Relaxed point defects in WS2 (P63/mmc)

Each is one defect in a periodic cell, named by the atoms that it adds and removes. Nearby atoms may have rearranged, and its site needn't be the most stable one. Unless it was free, the lattice is the bulk crystal's, which may come from another functional.

Re in place of one W atom (ReS76W37, charge +1), relaxed in r2SCAN+rVV10:
114
Lattice="-11.0949 -8.2358 0 -12.6799 5.4905 0 -6.3399 0 -12.4924" pbc="T T T"
S -15.864 -7.319 -10.921
S -23.779 -4.579 -10.931
S -20.607 -4.58 -10.929
S -17.438 -4.592 -10.92
S -14.269 -4.58 -10.929
S -25.364 -1.834 -10.931
S -22.194 -1.834 -10.931
S -19.022 -1.836 -10.93
S -15.854 -1.835 -10.93
S -12.683 -1.834 -10.93
S -9.512 -1.833 -10.93
S -23.777 0.912 -10.931
S -20.607 0.909 -10.93
S -17.439 0.911 -10.931
S -14.269 0.911 -10.929
S -11.098 0.911 -10.93
S -7.917 0.918 -10.92
S -19.023 3.658 -10.929
S -15.854 3.657 -10.931
Re -17.437 -6.411 -9.367
W -14.269 -6.412 -9.368
W -25.364 -3.663 -9.368
W -22.193 -3.664 -9.368
W -19.019 -3.664 -9.367
W -15.856 -3.664 -9.367
W -12.682 -3.664 -9.368
W -23.778 -0.916 -9.368
W -20.608 -0.922 -9.368
W -17.438 -0.919 -9.367
W -14.266 -0.92 -9.367
W -11.096 -0.918 -9.367
W -7.929 -0.915 -9.367
W -22.189 1.827 -9.368
W -19.023 1.827 -9.368
W -15.855 1.827 -9.368
W -12.682 1.829 -9.368
W -9.511 1.824 -9.367
W -17.436 4.575 -9.367
S -15.862 -7.319 -7.814
S -20.607 -4.579 -7.805
S -17.438 -4.592 -7.814
S -14.268 -4.58 -7.806
S -11.096 -4.578 -7.805
S -25.364 -1.834 -7.805
S -22.194 -1.834 -7.805
S -19.022 -1.835 -7.804
S -15.853 -1.835 -7.805
S -12.682 -1.834 -7.805
S -9.512 -1.833 -7.805
S -20.607 0.909 -7.805
S -17.439 0.911 -7.804
S -14.268 0.911 -7.806
S -11.098 0.911 -7.805
S -7.917 0.918 -7.814
S -19.023 3.658 -7.805
S -15.853 3.658 -7.805
S -12.683 3.658 -7.805
S -17.435 -6.405 -4.682
S -14.265 -6.405 -4.684
S -11.095 -6.405 -4.685
S -22.19 -3.66 -4.684
S -19.019 -3.66 -4.684
S -15.85 -3.66 -4.684
S -12.68 -3.659 -4.684
S -9.51 -3.66 -4.685
S -20.605 -0.914 -4.685
S -17.435 -0.914 -4.684
S -14.265 -0.914 -4.684
S -11.095 -0.914 -4.684
S -7.926 -0.914 -4.684
S -4.755 -0.914 -4.684
S -19.02 1.831 -4.684
S -15.85 1.831 -4.684
S -12.68 1.831 -4.684
S -9.51 1.83 -4.684
S -14.265 4.576 -4.684
W -12.68 -7.321 -3.123
W -20.605 -4.575 -3.123
W -17.435 -4.576 -3.122
W -14.265 -4.575 -3.123
W -11.096 -4.575 -3.124
W -7.926 -4.575 -3.123
W -22.19 -1.83 -3.124
W -19.02 -1.83 -3.123
W -15.851 -1.83 -3.123
W -12.681 -1.83 -3.123
W -9.511 -1.83 -3.123
W -6.341 -1.83 -3.122
W -17.436 0.915 -3.123
W -14.266 0.915 -3.123
W -11.096 0.915 -3.122
W -7.926 0.915 -3.122
W -4.755 0.915 -3.122
W -15.85 3.66 -3.122
W -12.68 3.661 -3.123
S -14.264 -6.405 -1.561
S -11.094 -6.405 -1.563
S -22.189 -3.659 -1.562
S -19.019 -3.659 -1.561
S -15.849 -3.659 -1.561
S -12.679 -3.659 -1.562
S -9.51 -3.66 -1.561
S -6.34 -3.66 -1.561
S -20.605 -0.915 -1.562
S -17.435 -0.914 -1.561
S -14.265 -0.914 -1.561
S -11.095 -0.914 -1.561
S -7.925 -0.914 -1.561
S -4.755 -0.915 -1.561
S -15.85 1.831 -1.561
S -12.68 1.831 -1.561
S -9.51 1.831 -1.561
S -6.34 1.831 -1.56
S -14.265 4.576 -1.561

Re in place of one W atom (ReS76W37, charge -1), loosely relaxed in r2SCAN+rVV10:
114
Lattice="-11.0949 -8.2358 0 -12.6799 5.4905 0 -6.3399 0 -12.4924" pbc="T T T"
S -17.435 -4.486 -11.006
S -9.524 -1.856 -10.954
S -15.838 3.64 -10.95
S -15.94 -7.341 -10.873
S -23.77 -4.591 -10.921
S -20.591 -4.599 -10.923
S -14.279 -4.599 -10.925
S -22.204 -1.854 -10.927
S -25.39 -1.847 -10.926
S -19.027 -1.828 -10.92
S -15.842 -1.827 -10.922
S -12.677 -1.846 -10.924
S -23.787 0.893 -10.923
S -20.622 0.888 -10.925
S -17.425 0.896 -10.928
S -14.252 0.906 -10.927
S -11.066 0.901 -10.925
S -7.834 0.889 -10.866
S -19.02 3.595 -10.93
W -14.299 -6.429 -9.365
Re -17.435 -6.161 -9.365
W -25.369 -3.675 -9.364
W -22.181 -3.676 -9.364
W -18.987 -3.659 -9.364
W -15.88 -3.661 -9.364
W -12.691 -3.677 -9.364
W -7.927 -1.039 -9.364
W -23.795 -0.936 -9.364
W -20.622 -0.93 -9.364
W -17.431 -0.917 -9.364
W -14.255 -0.919 -9.364
W -11.082 -0.932 -9.364
W -22.202 1.827 -9.364
W -19.02 1.789 -9.364
W -15.839 1.831 -9.364
W -12.662 1.815 -9.364
W -9.473 1.803 -9.363
W -17.438 4.465 -9.365
S -15.941 -7.341 -7.857
S -7.833 0.889 -7.861
S -20.591 -4.598 -7.804
S -14.28 -4.598 -7.804
S -11.107 -4.597 -7.805
S -22.205 -1.853 -7.801
S -9.524 -1.855 -7.775
S -25.39 -1.847 -7.802
S -19.026 -1.828 -7.808
S -15.842 -1.828 -7.806
S -12.677 -1.846 -7.804
S -20.621 0.888 -7.802
S -17.425 0.896 -7.8
S -14.252 0.906 -7.802
S -11.066 0.9 -7.803
S -19.019 3.595 -7.798
S -15.838 3.64 -7.779
S -12.675 3.645 -7.806
S -17.435 -4.486 -7.723
S -17.434 -6.404 -4.685
S -14.266 -6.406 -4.687
S -11.095 -6.406 -4.684
S -22.189 -3.66 -4.682
S -19.019 -3.661 -4.685
S -15.849 -3.661 -4.682
S -12.68 -3.661 -4.685
S -9.51 -3.661 -4.685
S -20.604 -0.916 -4.684
S -17.435 -0.916 -4.682
S -14.265 -0.915 -4.684
S -11.094 -0.916 -4.688
S -7.924 -0.914 -4.686
S -4.755 -0.914 -4.685
S -19.02 1.829 -4.685
S -15.851 1.829 -4.683
S -12.679 1.831 -4.684
S -9.508 1.832 -4.687
S -14.265 4.575 -4.684
W -12.681 -7.321 -3.122
W -20.604 -4.575 -3.12
W -17.437 -4.576 -3.121
W -14.265 -4.578 -3.121
W -11.095 -4.576 -3.121
W -7.927 -4.577 -3.122
W -22.191 -1.829 -3.12
W -19.021 -1.835 -3.119
W -15.851 -1.832 -3.12
W -12.679 -1.831 -3.123
W -9.511 -1.832 -3.124
W -6.34 -1.831 -3.123
W -17.437 0.913 -3.12
W -14.266 0.914 -3.122
W -11.094 0.912 -3.124
W -7.925 0.916 -3.123
W -4.755 0.916 -3.121
W -15.85 3.66 -3.121
W -12.68 3.659 -3.121
S -14.263 -6.406 -1.556
S -11.095 -6.404 -1.558
S -22.19 -3.659 -1.558
S -19.02 -3.662 -1.555
S -15.849 -3.662 -1.558
S -12.68 -3.659 -1.559
S -9.51 -3.659 -1.559
S -6.341 -3.66 -1.559
S -20.605 -0.915 -1.555
S -17.436 -0.916 -1.557
S -14.265 -0.916 -1.559
S -11.094 -0.916 -1.56
S -7.924 -0.914 -1.561
S -4.755 -0.914 -1.559
S -15.85 1.83 -1.559
S -12.679 1.829 -1.56
S -9.51 1.83 -1.56
S -6.339 1.83 -1.558
S -14.264 4.577 -1.558

Re in place of one W atom (ReS76W37, atomic moments summing to 0.9 μB), relaxed in r2SCAN+rVV10:
114
Lattice="-11.0949 -8.2358 0 -12.6799 5.4905 0 -6.3399 0 -12.4924" pbc="T T T"
S -17.435 -4.533 -10.957
S -15.896 -7.329 -10.902
S -23.775 -4.585 -10.926
S -20.601 -4.591 -10.926
S -14.273 -4.588 -10.927
S -25.377 -1.841 -10.929
S -22.199 -1.844 -10.928
S -19.025 -1.831 -10.926
S -15.847 -1.829 -10.927
S -12.68 -1.84 -10.928
S -9.519 -1.845 -10.942
S -23.781 0.903 -10.927
S -20.614 0.899 -10.928
S -17.432 0.903 -10.929
S -14.26 0.91 -10.927
S -11.082 0.905 -10.927
S -7.879 0.903 -10.896
S -19.021 3.625 -10.932
S -15.846 3.649 -10.94
W -14.282 -6.419 -9.367
Re -17.433 -6.285 -9.367
W -25.366 -3.67 -9.366
W -22.187 -3.671 -9.366
W -19.01 -3.66 -9.366
W -15.861 -3.658 -9.367
W -12.685 -3.671 -9.367
W -7.926 -0.985 -9.366
W -23.787 -0.926 -9.367
W -20.614 -0.925 -9.366
W -17.434 -0.918 -9.366
W -14.261 -0.919 -9.366
W -11.09 -0.926 -9.366
W -22.196 1.827 -9.366
W -19.022 1.809 -9.366
W -15.847 1.83 -9.366
W -12.671 1.822 -9.366
W -9.494 1.815 -9.366
W -17.44 4.515 -9.367
S -15.896 -7.329 -7.832
S -20.6 -4.59 -7.806
S -14.272 -4.588 -7.806
S -11.101 -4.588 -7.806
S -17.435 -4.533 -7.777
S -25.377 -1.841 -7.804
S -22.199 -1.843 -7.804
S -19.025 -1.831 -7.807
S -15.847 -1.829 -7.806
S -12.68 -1.84 -7.805
S -9.519 -1.845 -7.791
S -20.614 0.899 -7.804
S -17.432 0.903 -7.803
S -14.26 0.91 -7.805
S -11.082 0.905 -7.805
S -7.879 0.904 -7.837
S -19.02 3.625 -7.801
S -15.846 3.649 -7.793
S -12.68 3.651 -7.806
S -17.434 -6.405 -4.684
S -14.265 -6.406 -4.685
S -11.095 -6.405 -4.685
S -22.19 -3.66 -4.684
S -19.02 -3.66 -4.684
S -15.85 -3.66 -4.683
S -12.68 -3.66 -4.685
S -9.51 -3.66 -4.685
S -20.605 -0.915 -4.684
S -17.435 -0.915 -4.683
S -14.265 -0.915 -4.684
S -11.095 -0.915 -4.686
S -7.925 -0.914 -4.685
S -4.755 -0.914 -4.685
S -19.02 1.83 -4.684
S -15.85 1.83 -4.684
S -12.68 1.831 -4.684
S -9.509 1.831 -4.686
S -14.265 4.576 -4.684
W -12.681 -7.321 -3.123
W -20.605 -4.575 -3.122
W -17.436 -4.576 -3.122
W -14.265 -4.577 -3.122
W -11.095 -4.575 -3.123
W -7.926 -4.576 -3.122
W -22.191 -1.83 -3.122
W -19.021 -1.831 -3.121
W -15.851 -1.83 -3.121
W -12.68 -1.83 -3.124
W -9.511 -1.83 -3.124
W -6.34 -1.83 -3.123
W -17.436 0.915 -3.122
W -14.266 0.915 -3.123
W -11.095 0.914 -3.123
W -7.925 0.916 -3.123
W -4.755 0.915 -3.122
W -15.85 3.66 -3.122
W -12.681 3.66 -3.122
S -14.264 -6.406 -1.559
S -11.095 -6.404 -1.561
S -22.19 -3.659 -1.56
S -19.02 -3.66 -1.559
S -15.849 -3.66 -1.56
S -12.68 -3.659 -1.561
S -9.51 -3.659 -1.561
S -6.34 -3.66 -1.56
S -20.605 -0.915 -1.559
S -17.435 -0.915 -1.559
S -14.265 -0.915 -1.561
S -11.094 -0.915 -1.561
S -7.925 -0.914 -1.561
S -4.755 -0.914 -1.56
S -15.85 1.831 -1.56
S -12.679 1.83 -1.561
S -9.51 1.831 -1.561
S -6.34 1.831 -1.56
S -14.265 4.576 -1.56

One S vacancy (S75W38, charge -2), relaxed in r2SCAN+rVV10:
113
Lattice="-11.0948 -8.2358 0 -12.6798 5.4905 0 -6.3399 0 -12.4915" pbc="T T T"
S -15.847 -7.321 -10.941
S -23.774 -4.576 -10.936
S -20.605 -4.574 -10.939
S -17.435 -4.573 -10.941
S -14.264 -4.574 -10.941
S -25.36 -1.832 -10.942
S -22.188 -1.831 -10.938
S -19.02 -1.829 -10.937
S -15.849 -1.828 -10.937
S -12.678 -1.828 -10.936
S -9.508 -1.827 -10.937
S -23.773 0.914 -10.939
S -20.605 0.917 -10.937
S -17.435 0.916 -10.936
S -14.265 0.916 -10.934
S -11.092 0.917 -10.936
S -7.926 0.916 -10.94
S -19.02 3.661 -10.937
S -15.849 3.663 -10.936
W -17.433 -6.405 -9.381
W -14.264 -6.403 -9.378
W -25.359 -3.658 -9.374
W -22.186 -3.661 -9.374
W -19.021 -3.662 -9.375
W -15.849 -3.661 -9.377
W -12.68 -3.66 -9.376
W -23.775 -0.917 -9.376
W -20.603 -0.914 -9.375
W -17.435 -0.915 -9.373
W -14.264 -0.914 -9.374
W -11.093 -0.911 -9.374
W -7.923 -0.911 -9.374
W -22.189 1.833 -9.376
W -19.019 1.832 -9.373
W -15.85 1.834 -9.373
W -12.678 1.83 -9.373
W -9.509 1.834 -9.374
W -17.434 4.578 -9.375
S -15.85 -7.316 -7.813
S -20.603 -4.576 -7.809
S -17.433 -4.58 -7.815
S -14.265 -4.575 -7.815
S -11.094 -4.576 -7.815
S -25.361 -1.828 -7.812
S -22.189 -1.829 -7.814
S -19.02 -1.833 -7.811
S -15.848 -1.833 -7.814
S -12.679 -1.83 -7.812
S -9.508 -1.828 -7.812
S -20.605 0.917 -7.814
S -17.434 0.916 -7.811
S -14.265 0.916 -7.811
S -11.092 0.917 -7.808
S -7.921 0.92 -7.811
S -19.019 3.665 -7.81
S -15.85 3.665 -7.811
S -12.678 3.661 -7.811
S -14.311 -6.373 -4.705
S -11.098 -6.394 -4.709
S -18.972 -3.769 -4.681
S -15.861 -3.756 -4.702
S -22.174 -3.666 -4.697
S -12.681 -3.658 -4.698
S -9.492 -3.637 -4.707
S -20.591 -0.928 -4.715
S -17.438 -0.932 -4.719
S -14.272 -0.925 -4.717
S -11.084 -0.905 -4.697
S -7.904 -0.789 -4.651
S -4.784 -0.782 -4.659
S -12.675 1.837 -4.71
S -9.452 1.84 -4.689
S -19.019 1.876 -4.697
S -15.865 1.855 -4.717
S -14.274 4.59 -4.703
W -7.915 -4.574 -3.154
W -19.009 -1.86 -3.157
W -15.856 -1.855 -3.16
W -22.186 -1.825 -3.153
W -17.437 0.919 -3.16
W -14.277 0.918 -3.161
W -12.684 -7.303 -3.143
W -17.391 -4.741 -3.132
W -20.612 -4.604 -3.115
W -14.248 -4.588 -3.118
W -11.083 -4.562 -3.147
W -12.681 -1.823 -3.148
W -9.501 -1.811 -3.13
W -6.347 -1.774 -3.125
W -11.093 0.927 -3.137
W -4.741 1.046 -3.061
W -15.861 3.685 -3.143
W -12.681 3.67 -3.148
W -7.949 1 -3.026
S -11.085 -6.396 -1.59
S -18.978 -3.692 -1.589
S -15.879 -3.681 -1.584
S -9.495 -3.655 -1.586
S -22.195 -3.648 -1.578
S -12.663 -3.645 -1.577
S -6.334 -3.642 -1.597
S -20.586 -0.926 -1.599
S -17.435 -0.927 -1.611
S -14.281 -0.918 -1.599
S -11.1 -0.909 -1.583
S -4.75 -0.881 -1.567
S -15.859 1.839 -1.599
S -12.698 1.832 -1.593
S -14.269 4.583 -1.591
S -14.23 -6.401 -1.533
S -7.936 -0.902 -1.549
S -9.555 1.837 -1.522
S -6.343 1.806 -1.471

One S vacancy (S75W38, charge -1, atomic moments summing to 0.9 μB), loosely relaxed in r2SCAN+rVV10:
113
Lattice="-11.0948 -8.2358 0 -12.6798 5.4905 0 -6.3399 0 -12.4915" pbc="T T T"
S -15.849 -7.322 -10.939
S -23.775 -4.577 -10.934
S -20.606 -4.576 -10.937
S -17.435 -4.575 -10.94
S -14.265 -4.576 -10.937
S -25.36 -1.832 -10.936
S -22.19 -1.831 -10.936
S -19.02 -1.831 -10.937
S -15.85 -1.831 -10.936
S -12.68 -1.831 -10.935
S -9.51 -1.831 -10.936
S -23.775 0.914 -10.936
S -20.605 0.914 -10.936
S -17.435 0.914 -10.935
S -14.265 0.914 -10.934
S -11.094 0.913 -10.933
S -7.926 0.913 -10.939
S -19.02 3.66 -10.936
S -15.85 3.66 -10.935
W -17.434 -6.406 -9.38
W -14.266 -6.406 -9.374
W -25.359 -3.66 -9.372
W -22.188 -3.661 -9.373
W -19.019 -3.662 -9.375
W -15.85 -3.662 -9.375
W -12.68 -3.661 -9.373
W -23.775 -0.916 -9.373
W -20.604 -0.915 -9.373
W -17.434 -0.916 -9.373
W -14.264 -0.916 -9.372
W -11.094 -0.916 -9.373
W -7.923 -0.914 -9.374
W -22.189 1.831 -9.373
W -19.019 1.831 -9.373
W -15.849 1.831 -9.372
W -12.678 1.83 -9.372
W -9.508 1.831 -9.374
W -17.435 4.577 -9.373
S -15.854 -7.318 -7.811
S -20.603 -4.577 -7.811
S -17.435 -4.581 -7.813
S -14.266 -4.577 -7.811
S -11.095 -4.576 -7.811
S -25.361 -1.83 -7.81
S -22.19 -1.831 -7.811
S -19.02 -1.833 -7.811
S -15.85 -1.833 -7.811
S -12.68 -1.831 -7.811
S -9.508 -1.83 -7.811
S -20.604 0.915 -7.811
S -17.435 0.915 -7.811
S -14.265 0.914 -7.81
S -11.093 0.915 -7.81
S -7.921 0.917 -7.812
S -19.02 3.662 -7.81
S -15.851 3.662 -7.81
S -12.68 3.66 -7.81
S -14.328 -6.409 -4.689
S -11.101 -6.403 -4.711
S -22.175 -3.668 -4.703
S -18.996 -3.737 -4.7
S -15.895 -3.746 -4.688
S -12.693 -3.672 -4.704
S -9.497 -3.644 -4.715
S -20.597 -0.925 -4.716
S -17.435 -0.927 -4.72
S -14.269 -0.932 -4.722
S -11.082 -0.913 -4.716
S -7.884 -0.817 -4.679
S -4.777 -0.832 -4.682
S -15.853 1.843 -4.717
S -12.666 1.828 -4.716
S -19.015 1.861 -4.705
S -9.444 1.85 -4.703
S -14.266 4.581 -4.709
W -11.085 -4.571 -3.154
W -7.919 -4.574 -3.158
W -19.012 -1.851 -3.159
W -15.857 -1.853 -3.16
W -22.188 -1.831 -3.154
W -12.678 -1.832 -3.159
W -17.432 0.914 -3.159
W -14.266 0.909 -3.164
W -11.078 0.919 -3.156
W -12.679 3.658 -3.152
W -12.687 -7.317 -3.144
W -17.466 -4.684 -3.115
W -20.597 -4.585 -3.129
W -14.276 -4.596 -3.133
W -9.494 -1.808 -3.149
W -6.329 -1.797 -3.135
W -4.756 0.949 -3.057
W -7.895 1.003 -3.089
W -15.856 3.675 -3.146
S -11.089 -6.4 -1.593
S -22.192 -3.657 -1.584
S -18.992 -3.671 -1.576
S -15.878 -3.681 -1.587
S -12.677 -3.657 -1.593
S -6.334 -3.652 -1.598
S -9.498 -3.649 -1.598
S -20.593 -0.919 -1.6
S -17.432 -0.924 -1.606
S -14.27 -0.925 -1.603
S -11.089 -0.914 -1.599
S -7.92 -0.887 -1.573
S -4.743 -0.919 -1.552
S -15.845 1.828 -1.601
S -12.678 1.823 -1.6
S -9.509 1.821 -1.558
S -14.26 4.574 -1.589
S -14.243 -6.407 -1.544
S -6.328 1.817 -1.495

One S vacancy (S35W18, charge -2), loosely relaxed in HSE06:
53
Lattice="9.5099 0 0 4.7549 8.2358 0 0 0 12.4915" pbc="T T T"
S 1.586 0.911 1.582
S 4.754 0.91 1.587
S 7.919 0.915 1.582
S 3.168 3.661 1.587
S 6.34 3.661 1.587
S 9.509 3.661 1.587
S 4.753 6.401 1.589
S 7.922 6.403 1.587
S 11.095 6.404 1.583
W 3.161 1.826 3.127
W 6.337 1.827 3.129
W 9.504 1.821 3.123
W 4.75 4.565 3.133
W 7.918 4.571 3.131
W 11.093 4.574 3.129
W 6.335 7.318 3.129
W 9.506 7.312 3.131
W 12.671 7.321 3.128
S 1.582 0.916 4.671
S 4.752 0.914 4.672
S 7.924 0.917 4.673
S 3.165 3.657 4.675
S 6.341 3.656 4.674
S 9.511 3.654 4.67
S 4.752 6.406 4.673
S 7.92 6.405 4.673
S 11.097 6.408 4.675
S 6.372 1.834 7.796
S 3.137 1.857 7.798
S 7.956 4.491 7.814
S 11.096 4.502 7.8
S 4.774 4.602 7.849
S 9.509 7.31 7.801
S 6.326 7.416 7.837
S 12.681 7.413 7.829
W 4.758 0.923 9.343
W 9.555 3.513 9.33
W 7.935 6.394 9.335
W 11.099 6.393 9.337
W 1.612 1.012 9.406
W 7.882 0.987 9.435
W 6.359 3.618 9.372
W 3.183 3.654 9.363
W 4.748 6.475 9.357
S 3.194 1.829 10.921
S 6.295 1.818 10.944
S 9.505 1.794 10.947
S 7.981 4.547 10.866
S 11.064 4.544 10.871
S 4.771 4.607 10.881
S 6.364 7.331 10.884
S 9.507 7.299 10.856
S 12.646 7.322 10.903

One interstitial H atom (HS36W18, charge +1), loosely relaxed in r2SCAN+rVV10:
55
Lattice="9.5099 0 0 4.7549 8.2358 0 0 0 12.4916" pbc="T T T"
S 1.582 0.92 1.569
S 4.75 0.921 1.571
S 7.918 0.92 1.571
S 3.166 3.667 1.57
S 6.334 3.666 1.57
S 9.505 3.668 1.57
S 4.749 6.41 1.57
S 7.92 6.411 1.571
S 11.09 6.411 1.572
W 3.162 1.833 3.13
W 6.329 1.834 3.131
W 9.502 1.831 3.124
W 4.746 4.577 3.131
W 7.912 4.577 3.13
W 11.088 4.577 3.131
W 6.33 7.319 3.13
W 9.501 7.322 3.131
W 12.672 7.319 3.131
S 1.583 0.919 4.685
S 4.75 0.921 4.689
S 7.92 0.92 4.686
S 3.167 3.666 4.69
S 6.334 3.667 4.691
S 9.505 3.667 4.686
S 4.751 6.409 4.691
S 7.92 6.41 4.69
S 11.09 6.41 4.69
H 9.434 1.833 6.56
S 3.16 1.845 7.806
S 6.304 1.844 7.809
S 4.733 4.588 7.818
S 7.888 4.597 7.802
S 11.082 4.596 7.806
S 6.319 7.315 7.801
S 9.485 7.331 7.811
S 12.652 7.32 7.808
S 9.482 1.842 7.917
W 1.609 0.902 9.368
W 4.735 0.935 9.371
W 7.864 0.906 9.375
W 3.148 3.674 9.374
W 6.325 3.673 9.375
W 9.488 3.727 9.371
W 4.736 6.427 9.374
W 7.9 6.417 9.37
W 11.08 6.417 9.371
S 3.151 1.84 10.939
S 6.309 1.84 10.941
S 9.489 1.842 10.894
S 4.733 4.588 10.932
S 7.898 4.594 10.941
S 11.074 4.591 10.939
S 6.322 7.326 10.94
S 9.484 7.329 10.93
S 12.652 7.325 10.941

One interstitial H atom (HS36W18, charge -1), loosely relaxed in r2SCAN+rVV10:
55
Lattice="9.5099 0 0 4.7549 8.2358 0 0 0 12.4916" pbc="T T T"
S 1.612 0.891 1.581
S 4.785 0.889 1.582
S 7.953 0.889 1.581
S 3.205 3.64 1.583
S 6.37 3.635 1.578
S 9.545 3.632 1.575
S 4.787 6.381 1.582
S 7.953 6.382 1.582
S 11.123 6.382 1.579
W 3.195 1.803 3.139
W 6.363 1.802 3.141
W 9.536 1.804 3.14
W 4.785 4.548 3.146
W 7.953 4.544 3.14
W 11.121 4.546 3.139
W 6.366 7.292 3.147
W 9.536 7.292 3.142
W 12.705 7.289 3.141
S 1.615 0.893 4.702
S 4.783 0.891 4.703
S 7.954 0.889 4.701
S 3.199 3.636 4.702
S 6.372 3.634 4.702
S 9.542 3.635 4.701
S 4.785 6.382 4.706
S 7.955 6.378 4.701
S 11.125 6.38 4.701
S 3.167 1.835 7.831
S 6.373 1.84 7.786
S 9.541 1.821 7.832
S 4.772 4.574 7.839
S 7.944 4.574 7.823
S 11.124 4.551 7.834
S 6.363 7.327 7.841
S 9.539 7.292 7.793
S 12.703 7.306 7.816
W 4.785 0.904 9.294
W 1.614 0.941 9.426
W 7.932 0.912 9.366
W 3.181 3.641 9.425
W 6.369 3.65 9.377
W 9.526 3.658 9.389
W 4.779 6.414 9.391
W 7.963 6.411 9.382
W 11.113 6.399 9.365
S 6.317 1.812 10.921
S 9.491 1.828 10.944
S 4.788 4.577 10.947
S 7.938 4.575 10.939
S 12.684 7.319 10.934
S 9.53 7.357 10.919
S 11.097 4.576 10.958
S 6.364 7.31 10.951
S 3.052 1.915 11.114
H 2.048 2.51 12.034

One interstitial H atom (HS36W18, atomic moments summing to 0.8 μB), loosely relaxed in r2SCAN+rVV10:
55
Lattice="9.5099 0 0 4.7549 8.2358 0 0 0 12.4916" pbc="T T T"
S 1.609 0.891 1.592
S 4.78 0.895 1.584
S 7.95 0.894 1.584
S 3.2 3.645 1.594
S 6.367 3.64 1.584
S 9.538 3.639 1.584
S 4.782 6.385 1.586
S 7.951 6.385 1.584
S 11.121 6.386 1.584
W 3.192 1.806 3.147
W 6.361 1.806 3.144
W 9.53 1.806 3.146
W 7.948 4.55 3.143
W 4.781 4.553 3.149
W 11.116 4.552 3.146
W 6.363 7.293 3.148
W 9.531 7.296 3.144
W 12.702 7.295 3.144
S 1.611 0.894 4.706
S 4.781 0.894 4.705
S 7.95 0.893 4.704
S 3.197 3.641 4.706
S 6.369 3.639 4.705
S 9.536 3.64 4.705
S 4.781 6.386 4.708
S 7.952 6.383 4.705
S 11.121 6.385 4.704
S 3.176 1.831 7.841
S 6.364 1.835 7.798
S 9.529 1.826 7.821
S 4.767 4.573 7.829
S 7.935 4.576 7.823
S 11.112 4.565 7.821
S 6.353 7.323 7.831
S 9.528 7.301 7.799
S 12.696 7.312 7.816
W 4.795 0.899 9.328
W 1.595 0.923 9.4
W 7.937 0.915 9.372
W 3.179 3.667 9.399
W 6.355 3.658 9.381
W 9.524 3.662 9.38
W 4.773 6.409 9.386
W 7.944 6.413 9.383
W 11.111 6.404 9.37
S 6.338 1.819 10.926
S 9.5 1.828 10.937
S 4.776 4.577 10.946
S 7.935 4.574 10.939
S 11.096 4.583 10.945
S 6.353 7.312 10.948
S 9.525 7.331 10.929
S 12.686 7.319 10.936
S 3.1 1.883 11.034
H 2.217 2.402 12.032

One interstitial H atom (HS36W18, charge +1), loosely relaxed in HSE06:
55
Lattice="9.5099 0 0 4.7549 8.2358 0 0 0 12.4916" pbc="T T T"
S 1.58 0.919 1.59
S 4.749 0.92 1.591
S 7.917 0.919 1.591
S 3.164 3.666 1.59
S 6.332 3.666 1.59
S 9.504 3.667 1.59
S 4.748 6.41 1.59
S 7.918 6.411 1.59
S 11.089 6.411 1.591
W 3.16 1.832 3.129
W 6.327 1.833 3.13
W 9.499 1.831 3.124
W 4.744 4.576 3.13
W 7.911 4.576 3.129
W 11.086 4.576 3.13
W 6.327 7.319 3.129
W 9.498 7.321 3.13
W 12.67 7.319 3.131
S 1.581 0.918 4.666
S 4.748 0.92 4.668
S 7.919 0.92 4.666
S 3.165 3.665 4.669
S 6.332 3.666 4.669
S 9.503 3.667 4.666
S 4.749 6.409 4.67
S 7.918 6.41 4.668
S 11.089 6.41 4.669
H 9.443 1.84 6.581
S 3.163 1.845 7.826
S 6.304 1.844 7.829
S 4.734 4.588 7.839
S 7.888 4.599 7.822
S 11.084 4.598 7.826
S 6.321 7.314 7.821
S 9.486 7.331 7.832
S 12.653 7.319 7.828
S 9.484 1.843 7.935
W 1.611 0.902 9.367
W 4.736 0.935 9.371
W 7.865 0.906 9.373
W 3.149 3.674 9.374
W 6.328 3.673 9.375
W 9.489 3.729 9.368
W 4.738 6.428 9.375
W 7.902 6.417 9.371
W 11.081 6.418 9.371
S 3.153 1.84 10.919
S 6.31 1.839 10.921
S 9.49 1.842 10.869
S 4.734 4.588 10.911
S 7.9 4.595 10.922
S 11.075 4.592 10.92
S 6.324 7.326 10.92
S 9.485 7.329 10.911
S 12.652 7.325 10.921

One interstitial H atom (HS36W18, atomic moments summing to 0.8 μB), loosely relaxed in HSE06:
55
Lattice="9.5099 0 0 4.7549 8.2358 0 0 0 12.4916" pbc="T T T"
S 1.579 0.905 1.574
S 4.748 0.905 1.574
S 7.918 0.904 1.574
S 3.166 3.651 1.574
S 6.333 3.651 1.574
S 9.504 3.651 1.574
S 4.749 6.394 1.575
S 7.918 6.396 1.574
S 11.089 6.396 1.572
W 3.159 1.816 3.114
W 6.327 1.816 3.113
W 9.499 1.815 3.111
W 4.745 4.56 3.115
W 7.913 4.562 3.113
W 11.087 4.562 3.111
W 6.329 7.306 3.114
W 9.499 7.305 3.114
W 12.669 7.303 3.112
S 7.917 0.902 4.647
S 9.506 3.654 4.646
S 1.579 0.904 4.653
S 4.748 0.904 4.653
S 3.164 3.65 4.654
S 6.335 3.649 4.654
S 4.749 6.394 4.654
S 7.918 6.395 4.654
S 11.089 6.394 4.653
H 8.56 2.411 6.773
S 9.433 1.893 7.747
S 6.333 1.832 7.846
S 4.769 4.576 7.846
S 7.928 4.585 7.84
S 11.119 4.58 7.838
S 9.517 7.323 7.848
S 12.696 7.315 7.837
S 3.168 1.821 7.861
S 6.357 7.334 7.857
W 1.633 0.896 9.446
W 4.771 0.919 9.393
W 7.936 0.926 9.364
W 3.188 3.662 9.384
W 6.359 3.664 9.385
W 9.522 3.673 9.366
W 4.776 6.415 9.382
W 7.943 6.406 9.395
W 11.115 6.412 9.378
S 3.201 1.84 10.95
S 6.362 1.828 10.924
S 9.52 1.833 10.904
S 4.769 4.578 10.922
S 7.944 4.568 10.925
S 11.11 4.577 10.915
S 6.361 7.297 10.95
S 9.529 7.314 10.928
S 12.695 7.325 10.913
